Relaxed structures: Fm-3m La(111) on Fd-3m LaMg2(111)

3 cells of La(111) on 1 of LaMg2(111), with [11-2] along [10-1]; the film is strained by −3.8% and −3.8% in the plane and +5.2% along its normal. The learned potential PET-MAD placed the film on the substrate, for up to three pairs of terminations. DFT then relaxed up to 6 Å on each side of the interface, with the rest of the substrate held and the rest of the film rigid, and the same atoms of each slab alone.

The interface (La18Mg12), relaxed in r2SCAN+rVV10:
30
Lattice="6.1934 0 0 -3.0967 5.3637 0 0 0 38.4" pbc="T T F"
La 3.088 5.355 6.83
Mg -0.007 3.571 7.155
La 3.099 1.789 7.925
Mg 0.001 1.787 9.767
Mg -1.55 4.466 9.772
Mg 1.547 4.468 9.768
La 3.097 1.788 11.652
Mg 0 0 12.284
La 0 3.576 12.916
Mg 1.548 0.894 14.812
Mg 4.645 0.894 14.812
Mg 3.097 3.576 14.812
La -0.007 3.576 16.68
Mg 3.086 1.792 17.355
La 6.18 0 17.968
Mg 3.068 0.012 19.863
Mg 1.5 2.71 19.86
Mg 4.624 2.71 19.863
La 6.169 0.04 21.871
La 2.929 1.893 22.903
La -0.014 3.588 22.931
La 4.684 1.043 25.529
La -1.602 4.656 25.52
La 1.563 2.833 25.71
La 0.578 1.245 28.682
La 3.675 3.033 28.682
La 0.578 4.82 28.682
La 2.639 1.242 31.695
La -0.458 3.03 31.695
La 2.639 4.818 31.695

The strained slab of Fm-3m La(111) alone (La12), relaxed in r2SCAN+rVV10:
12
Lattice="6.1934 0 0 -3.0967 5.3637 0 0 0 22.4" pbc="T T F"
La 5.209 0.256 6.825
La 2.05 1.933 6.804
La -1.113 3.822 6.803
La 1.062 3.75 9.657
La 1.079 0.164 9.805
La 4.125 1.955 9.751
La 3.074 0.188 12.783
La -0.023 1.976 12.783
La 3.074 3.764 12.783
La 5.134 0.186 15.796
La 2.038 1.974 15.796
La -1.059 3.762 15.796

The interface (La18Mg12), relaxed in r2SCAN+rVV10:
30
Lattice="6.1934 0 0 -3.0967 5.3637 0 0 0 38.4" pbc="T T F"
Mg 1.529 2.679 6.978
Mg 4.638 2.681 6.98
Mg -0.012 5.352 6.982
La 3.082 5.359 8.77
Mg -0.005 3.571 9.427
La 3.091 1.791 9.979
Mg 0 1.788 11.902
Mg -1.548 4.47 11.902
Mg 1.548 4.47 11.902
La 3.097 1.788 13.798
Mg 0 0 14.43
La 0.002 3.58 15.061
Mg 1.548 0.906 16.971
Mg 4.632 0.914 16.967
Mg 3.077 3.577 16.97
La -0.016 3.594 18.911
Mg 3.083 1.8 19.563
La 6.177 0.008 20.008
La 3.876 0.012 22.491
La 1.154 2.047 22.479
La -1.911 3.379 22.475
La 6.174 0.021 25.211
La 3.122 1.86 25.692
La -0.021 3.624 25.742
La 5.144 1.775 28.583
La 2.047 3.563 28.583
La -1.05 5.351 28.583
La 1.011 1.773 31.596
La 4.107 3.561 31.596
La 1.011 5.349 31.596
